Relaxed structures from a DFT study of PH3 adsorbed on Si(110), with one H on each top Si atom

They can include metastable forms and reference structures, such as a clean host or a free molecule. Learned potentials proposed many of the starting structures, and made any amorphous part.

A slab (H27PSi60), relaxed in r2SCAN+rVV10 with the first 24 atoms held:
88
Lattice="11.531 0 0 0 10.8715 0 0 0 27" pbc="T T F"
H 0 0.874 5
H 3.844 0.874 5
H 7.687 0.874 5
H 1.922 3.203 5
H 5.766 3.203 5
H 9.609 3.203 5
H 0 6.309 5
H 3.844 6.309 5
H 7.687 6.309 5
H 1.922 8.639 5
H 5.766 8.639 5
H 9.609 8.639 5
Si 0 0 6.214
Si 3.844 0 6.214
Si 7.687 0 6.214
Si 1.922 4.077 6.214
Si 5.766 4.077 6.214
Si 9.609 4.077 6.214
Si 0 5.436 6.214
Si 3.844 5.436 6.214
Si 7.687 5.436 6.214
Si 1.922 9.513 6.214
Si 5.766 9.513 6.214
Si 9.609 9.513 6.214
Si 0 1.359 8.129
Si 3.844 1.359 8.129
Si 7.687 1.359 8.129
Si 1.922 2.717 8.129
Si 5.766 2.718 8.129
Si 9.609 2.717 8.128
Si 0 6.796 8.126
Si 3.844 6.795 8.129
Si 7.687 6.795 8.128
Si 1.922 8.154 8.129
Si 5.766 8.155 8.129
Si 9.609 8.154 8.129
Si -0.001 0.001 10.049
Si 3.844 0 10.048
Si 7.688 0.002 10.05
Si 1.922 4.076 10.048
Si 5.766 4.076 10.048
Si 9.609 4.077 10.045
Si 0 5.434 10.042
Si 3.844 5.435 10.048
Si 7.687 5.436 10.046
Si 1.921 9.514 10.048
Si 5.766 9.513 10.049
Si 9.609 9.513 10.048
Si 3.844 1.359 11.968
Si 7.69 1.362 11.97
Si 11.528 1.362 11.969
Si 1.921 2.717 11.968
Si 5.766 2.718 11.969
Si 9.609 2.727 11.97
Si -0.001 6.794 11.959
Si 3.844 6.795 11.968
Si 7.687 6.79 11.968
Si 1.921 8.153 11.966
Si 5.767 8.152 11.968
Si 9.608 8.152 11.967
Si 1.922 4.087 13.878
Si 5.767 4.086 13.88
Si 9.607 4.091 13.888
Si 0.002 5.43 13.87
Si 3.845 5.428 13.879
Si 7.685 5.433 13.886
Si 1.921 9.52 13.877
Si 5.766 9.52 13.878
Si 9.609 9.517 13.879
Si 3.844 10.862 13.877
Si 7.689 10.862 13.879
Si 11.529 10.862 13.878
H 3.842 0.863 15.091
H 7.689 0.862 15.094
H 11.53 0.862 15.093
H 1.917 3.215 15.093
H 5.763 3.211 15.093
H 9.615 3.194 15.083
H 0.022 6.33 15.064
H 3.842 6.302 15.092
H 7.673 6.319 15.087
H 1.92 8.648 15.091
H 5.766 8.648 15.092
H 9.611 8.641 15.092
H 11.302 4.621 17.351
P 10.167 5.449 17.549
H 10.956 6.601 17.8
H 10.069 5.119 18.927

A slab (H27PSi60), relaxed in r2SCAN+rVV10 with the first 24 atoms held:
88
Lattice="11.531 0 0 0 10.8715 0 0 0 27" pbc="T T F"
H 0 0.874 5
H 3.844 0.874 5
H 7.687 0.874 5
H 1.922 3.203 5
H 5.766 3.203 5
H 9.609 3.203 5
H 0 6.309 5
H 3.844 6.309 5
H 7.687 6.309 5
H 1.922 8.639 5
H 5.766 8.639 5
H 9.609 8.639 5
Si 0 0 6.214
Si 3.844 0 6.214
Si 7.687 0 6.214
Si 1.922 4.077 6.214
Si 5.766 4.077 6.214
Si 9.609 4.077 6.214
Si 0 5.436 6.214
Si 3.844 5.436 6.214
Si 7.687 5.436 6.214
Si 1.922 9.513 6.214
Si 5.766 9.513 6.214
Si 9.609 9.513 6.214
Si 0 1.36 8.129
Si 3.844 1.36 8.128
Si 7.688 1.36 8.127
Si 1.922 2.718 8.129
Si 5.766 2.718 8.128
Si 9.609 2.718 8.129
Si 0 6.795 8.129
Si 3.844 6.795 8.129
Si 7.687 6.795 8.129
Si 1.922 8.153 8.129
Si 5.766 8.153 8.128
Si 9.61 8.153 8.129
Si 0 0 10.048
Si 3.844 0 10.046
Si 7.688 -0.001 10.044
Si 1.923 4.077 10.049
Si 5.766 4.077 10.047
Si 9.609 4.077 10.048
Si 0 5.435 10.048
Si 3.845 5.437 10.049
Si 7.687 5.437 10.049
Si 1.922 9.512 10.048
Si 5.766 9.513 10.045
Si 9.61 9.512 10.048
Si 0 1.359 11.968
Si 3.844 1.355 11.968
Si 7.687 1.356 11.963
Si 1.923 2.716 11.968
Si 5.766 2.715 11.965
Si 9.608 2.716 11.967
Si 0 6.794 11.968
Si 3.847 6.798 11.968
Si 7.685 6.798 11.968
Si 1.922 8.153 11.968
Si 5.766 8.164 11.97
Si 9.61 8.154 11.968
Si 1.923 4.085 13.877
Si 5.766 4.085 13.874
Si 9.608 4.085 13.877
Si 0 5.426 13.878
Si 3.845 5.428 13.877
Si 7.688 5.429 13.877
Si 1.922 9.52 13.879
Si 5.766 9.521 13.892
Si 9.61 9.521 13.879
Si 0.001 10.863 13.878
Si 3.843 10.863 13.883
Si 7.689 10.864 13.877
H 0.001 0.866 15.092
H 3.825 0.879 15.086
H 7.713 0.891 15.072
H 1.925 3.212 15.092
H 5.768 3.209 15.086
H 9.607 3.212 15.092
H 0 6.299 15.092
H 3.847 6.298 15.093
H 7.686 6.299 15.093
H 1.92 8.646 15.092
H 5.769 8.623 15.084
H 9.609 8.648 15.093
H 5.817 1.653 17.041
P 6.065 0.34 17.516
H 7.379 0.658 17.947
H 5.498 0.603 18.791

A slab (H27PSi60), relaxed in r2SCAN+rVV10 with the first 24 atoms held:
88
Lattice="11.531 0 0 0 10.8715 0 0 0 27" pbc="T T F"
H 0 0.874 5
H 3.844 0.874 5
H 7.687 0.874 5
H 1.922 3.203 5
H 5.766 3.203 5
H 9.609 3.203 5
H 0 6.309 5
H 3.844 6.309 5
H 7.687 6.309 5
H 1.922 8.639 5
H 5.766 8.639 5
H 9.609 8.639 5
Si 0 0 6.214
Si 3.844 0 6.214
Si 7.687 0 6.214
Si 1.922 4.077 6.214
Si 5.766 4.077 6.214
Si 9.609 4.077 6.214
Si 0 5.436 6.214
Si 3.844 5.436 6.214
Si 7.687 5.436 6.214
Si 1.922 9.513 6.214
Si 5.766 9.513 6.214
Si 9.609 9.513 6.214
Si 0 1.359 8.129
Si 3.844 1.359 8.129
Si 7.687 1.359 8.129
Si 1.922 2.717 8.129
Si 5.766 2.718 8.129
Si 9.609 2.717 8.128
Si 0 6.796 8.127
Si 3.844 6.795 8.129
Si 7.687 6.795 8.128
Si 1.922 8.154 8.129
Si 5.766 8.154 8.129
Si 9.609 8.154 8.129
Si -0.001 0.001 10.05
Si 3.844 0 10.048
Si 7.688 0.002 10.05
Si 1.922 4.076 10.048
Si 5.766 4.076 10.048
Si 9.609 4.077 10.046
Si 0 5.434 10.042
Si 3.844 5.435 10.048
Si 7.687 5.435 10.045
Si 1.921 9.514 10.048
Si 5.766 9.513 10.049
Si 9.609 9.513 10.049
Si 3.844 1.359 11.968
Si 7.69 1.362 11.97
Si 11.528 1.362 11.97
Si 1.921 2.717 11.969
Si 5.766 2.718 11.969
Si 9.609 2.728 11.972
Si -0.001 6.793 11.959
Si 3.844 6.794 11.968
Si 7.687 6.79 11.967
Si 1.921 8.152 11.966
Si 5.767 8.152 11.967
Si 9.608 8.151 11.966
Si 1.922 4.087 13.878
Si 5.766 4.085 13.88
Si 9.608 4.09 13.891
Si 0.002 5.43 13.871
Si 3.844 5.427 13.879
Si 7.685 5.432 13.885
Si 1.921 9.519 13.877
Si 5.766 9.52 13.878
Si 9.609 9.517 13.878
Si 3.844 10.861 13.877
Si 7.689 10.862 13.878
Si 11.53 10.862 13.878
H -0.001 0.861 15.094
H 3.842 0.862 15.092
H 7.689 0.861 15.094
H 1.918 3.215 15.094
H 5.763 3.211 15.092
H 9.616 3.193 15.085
H 0.025 6.334 15.063
H 3.842 6.301 15.092
H 7.67 6.32 15.086
H 1.919 8.646 15.091
H 5.767 8.647 15.092
H 9.61 8.642 15.092
H 11.368 4.891 17.533
P 10.101 5.531 17.543
H 10.67 6.828 17.614
H 9.97 5.421 18.952

A slab (H27PSi60), relaxed in r2SCAN+rVV10 with the first 24 atoms held:
88
Lattice="11.531 0 0 0 10.8715 0 0 0 27" pbc="T T F"
H 0 0.874 5
H 3.844 0.874 5
H 7.687 0.874 5
H 1.922 3.203 5
H 5.766 3.203 5
H 9.609 3.203 5
H 0 6.309 5
H 3.844 6.309 5
H 7.687 6.309 5
H 1.922 8.639 5
H 5.766 8.639 5
H 9.609 8.639 5
Si 0 0 6.214
Si 3.844 0 6.214
Si 7.687 0 6.214
Si 1.922 4.077 6.214
Si 5.766 4.077 6.214
Si 9.609 4.077 6.214
Si 0 5.436 6.214
Si 3.844 5.436 6.214
Si 7.687 5.436 6.214
Si 1.922 9.513 6.214
Si 5.766 9.513 6.214
Si 9.609 9.513 6.214
Si 0 1.359 8.129
Si 3.844 1.359 8.129
Si 7.688 1.359 8.129
Si 1.922 2.718 8.129
Si 5.765 2.717 8.129
Si 9.609 2.717 8.128
Si 0 6.796 8.128
Si 3.844 6.795 8.129
Si 7.687 6.796 8.127
Si 1.922 8.154 8.129
Si 5.766 8.155 8.129
Si 9.61 8.154 8.129
Si -0.001 0.002 10.05
Si 3.844 0 10.048
Si 7.689 0.001 10.05
Si 1.922 4.076 10.048
Si 5.766 4.076 10.048
Si 9.61 4.077 10.046
Si 0 5.435 10.045
Si 3.844 5.435 10.048
Si 7.688 5.434 10.043
Si 1.921 9.513 10.049
Si 5.766 9.514 10.049
Si 9.61 9.513 10.048
Si 3.843 1.359 11.968
Si 7.691 1.362 11.969
Si 11.528 1.362 11.97
Si 1.921 2.718 11.969
Si 5.766 2.717 11.968
Si 9.609 2.729 11.972
Si 0 6.79 11.967
Si 3.844 6.794 11.967
Si 7.688 6.793 11.96
Si 1.92 8.152 11.967
Si 5.766 8.152 11.967
Si 9.611 8.151 11.966
Si 1.921 4.085 13.88
Si 5.765 4.086 13.878
Si 9.61 4.09 13.893
Si 0.002 5.432 13.885
Si 3.843 5.428 13.878
Si 7.685 5.429 13.872
Si 1.921 9.52 13.877
Si 5.767 9.52 13.877
Si 9.61 9.517 13.877
Si -0.001 10.863 13.878
Si 3.844 10.861 13.877
Si 7.689 10.862 13.878
H 3.845 0.863 15.091
H 7.689 0.861 15.094
H 11.529 0.862 15.094
H 1.924 3.211 15.093
H 5.768 3.214 15.093
H 9.604 3.192 15.086
H 0.019 6.322 15.084
H 3.845 6.301 15.092
H 7.661 6.33 15.065
H 1.921 8.648 15.092
H 5.768 8.648 15.092
H 9.61 8.641 15.09
P 9.197 5.651 17.531
H 8.821 7.018 17.484
H 7.858 5.208 17.695
H 9.44 5.68 18.93
